Relaxed crystal structures

BS (R-3m), relaxed in r2SCAN+rVV10:
{"group": "R-3m", "cell": {"a": 3.035, "c": 41.441}, "sites": [["B", "6c", 0, 0, 0.0628], ["B", "6c", 0, 0, 0.1044], ["S", "6c", 0, 0, 0.7091], ["S", "6c", 0, 0, 0.7915]]}

Ga4B9N9Se4 (R-3m), relaxed in r2SCAN+rVV10:
{"group": "R-3m", "cell": {"a": 7.502, "c": 44.789}, "sites": [["Ga", "6c", 0, 0, 0.027], ["Ga", "18h", 0.5001, -0.5001, 0.0271], ["Se", "6c", 0, 0, 0.7196], ["Se", "18h", 0.1665, -0.1665, 0.0529], ["B", "18h", 0.1112, -0.1112, 0.13], ["B", "18h", 0.4444, -0.4444, 0.1304], ["B", "18h", 0.7778, -0.7778, 0.1298], ["N", "18h", 0.2222, -0.2222, 0.1306], ["N", "18h", 0.5555, -0.5555, 0.1298], ["N", "18h", 0.8889, -0.8889, 0.1298]]}

Ga4B9N9S4 (R-3m), relaxed in r2SCAN+rVV10:
{"group": "R-3m", "cell": {"a": 7.461, "c": 43.374}, "sites": [["Ga", "6c", 0, 0, 0.028], ["Ga", "18h", 0.5001, -0.5001, 0.028], ["S", "6c", 0, 0, 0.7177], ["S", "18h", 0.1665, -0.1665, 0.051], ["B", "18h", 0.1112, -0.1112, 0.1287], ["B", "18h", 0.4444, -0.4444, 0.1294], ["B", "18h", 0.7778, -0.7778, 0.1285], ["N", "18h", 0.2222, -0.2222, 0.1296], ["N", "18h", 0.5555, -0.5555, 0.1285], ["N", "18h", 0.8889, -0.8889, 0.1284]]}

Ga8B9N9Se8 (R-3m), relaxed in r2SCAN+rVV10:
{"group": "R-3m", "cell": {"a": 7.5, "c": 68.998}, "sites": [["Ga", "6c", 0, 0, 0.3742], ["Ga", "18h", 0.8332, -0.8332, 0.0408], ["Ga", "6c", 0, 0, 0.4094], ["Ga", "18h", 0.8332, -0.8332, 0.076], ["Se", "6c", 0, 0, 0.6906], ["Se", "18h", 0.1667, -0.1667, 0.024], ["Se", "6c", 0, 0, 0.7595], ["Se", "18h", 0.1664, -0.1664, 0.0928], ["B", "18h", 0.1112, -0.1112, 0.1428], ["B", "18h", 0.4444, -0.4444, 0.1431], ["B", "18h", 0.7778, -0.7778, 0.1427], ["N", "18h", 0.2222, -0.2222, 0.1433], ["N", "18h", 0.5555, -0.5555, 0.1428], ["N", "18h", 0.8889, -0.8889, 0.1427]]}

Ga4B9N9Se4 (P3m1), relaxed in r2SCAN+rVV10:
{"group": "P3m1", "cell": {"a": 7.5, "c": 14.936}, "sites": [["Ga", "1a", 0, 0, 0.0813], ["Ga", "3d", 0.5001, -0.5001, 0.082], ["Ga", "1a", 0, 0, 0.9186], ["Ga", "3d", 0.5001, -0.5001, 0.9192], ["Se", "1c", "2/3", "1/3", 0.1598], ["Se", "3d", 0.1664, -0.1664, 0.1594], ["Se", "1c", "2/3", "1/3", 0.8413], ["Se", "3d", 0.167, -0.167, 0.8414], ["B", "3d", 0.1112, -0.1112, 0.3904], ["B", "3d", 0.4444, -0.4444, 0.3918], ["B", "3d", 0.7778, -0.7778, 0.3899], ["N", "3d", 0.2223, -0.2223, 0.3924], ["N", "3d", 0.5555, -0.5555, 0.3901], ["N", "3d", 0.8889, -0.8889, 0.3897], ["N", "3d", 0.1111, -0.1111, 0.6085], ["N", "3d", 0.4445, -0.4445, 0.6113], ["N", "3d", 0.7778, -0.7778, 0.6108], ["B", "3d", 0.2222, -0.2222, 0.6105], ["B", "3d", 0.5556, -0.5556, 0.611], ["B", "3d", 0.8889, -0.8889, 0.6091]]}

Ga4B9N9Se4 (P3m1), relaxed in r2SCAN+rVV10:
{"group": "P3m1", "cell": {"a": 7.499, "c": 14.924}, "sites": [["Ga", "1a", 0, 0, 0.0815], ["Ga", "3d", 0.5, -0.5, 0.082], ["Ga", "1a", 0, 0, 0.9187], ["Ga", "3d", 0.4999, -0.4999, 0.9191], ["Se", "1c", "2/3", "1/3", 0.1597], ["Se", "3d", 0.1664, -0.1664, 0.1596], ["Se", "1c", "2/3", "1/3", 0.8415], ["Se", "3d", 0.1668, -0.1668, 0.8412], ["B", "3d", 0.1112, -0.1112, 0.391], ["B", "3d", 0.4444, -0.4444, 0.3923], ["B", "3d", 0.7778, -0.7778, 0.3903], ["N", "3d", 0.2223, -0.2223, 0.393], ["N", "3d", 0.5555, -0.5555, 0.3905], ["N", "3d", 0.8889, -0.8889, 0.3904], ["N", "1a", 0, 0, 0.6115], ["N", "1b", "1/3", "2/3", 0.6114], ["N", "1c", "2/3", "1/3", 0.6071], ["N", "6e", 0.3334, 0.0001, 0.61], ["B", "3d", 0.2222, -0.2222, 0.6106], ["B", "3d", 0.5556, -0.5556, 0.6088], ["B", "3d", 0.8888, -0.8888, 0.6104]]}

Ga4B9N9S4 (P3m1), relaxed in r2SCAN+rVV10:
{"group": "P3m1", "cell": {"a": 7.458, "c": 14.47}, "sites": [["Ga", "1a", 0, 0, 0.0843], ["Ga", "3d", 0.5001, -0.5001, 0.0847], ["Ga", "1a", 0, 0, 0.9157], ["Ga", "3d", 0.5001, -0.5001, 0.9161], ["S", "1c", "2/3", "1/3", 0.154], ["S", "3d", 0.1664, -0.1664, 0.1537], ["S", "1c", "2/3", "1/3", 0.8468], ["S", "3d", 0.1669, -0.1669, 0.8469], ["B", "3d", 0.1112, -0.1112, 0.3865], ["B", "3d", 0.4444, -0.4444, 0.3885], ["B", "3d", 0.7778, -0.7778, 0.3859], ["N", "3d", 0.2223, -0.2223, 0.3892], ["N", "3d", 0.5555, -0.5555, 0.3862], ["N", "3d", 0.8889, -0.8889, 0.3855], ["N", "3d", 0.1111, -0.1111, 0.6114], ["N", "3d", 0.4445, -0.4445, 0.6152], ["N", "3d", 0.7778, -0.7778, 0.6143], ["B", "3d", 0.2221, -0.2221, 0.6142], ["B", "3d", 0.5556, -0.5556, 0.6146], ["B", "3d", 0.8889, -0.8889, 0.6121]]}

Ga4B9N9S4 (P3m1), relaxed in r2SCAN+rVV10:
{"group": "P3m1", "cell": {"a": 7.458, "c": 14.457}, "sites": [["Ga", "1a", 0, 0, 0.0844], ["Ga", "3d", 0.5, -0.5, 0.0849], ["Ga", "1a", 0, 0, 0.9156], ["Ga", "3d", 0.4999, -0.4999, 0.916], ["S", "1c", "2/3", "1/3", 0.154], ["S", "3d", 0.1664, -0.1664, 0.154], ["S", "1c", "2/3", "1/3", 0.8471], ["S", "3d", 0.1668, -0.1668, 0.8467], ["B", "3d", 0.1112, -0.1112, 0.3873], ["B", "3d", 0.4444, -0.4444, 0.389], ["B", "3d", 0.7778, -0.7778, 0.3864], ["N", "3d", 0.2223, -0.2223, 0.3899], ["N", "3d", 0.5555, -0.5555, 0.3866], ["N", "3d", 0.8889, -0.8889, 0.3864], ["N", "1a", 0, 0, 0.6153], ["N", "1b", "1/3", "2/3", 0.6155], ["N", "1c", "2/3", "1/3", 0.6096], ["N", "6e", 0.3334, 0.0001, 0.6134], ["B", "3d", 0.2222, -0.2222, 0.6143], ["B", "3d", 0.5556, -0.5556, 0.6118], ["B", "3d", 0.8888, -0.8888, 0.6139]]}
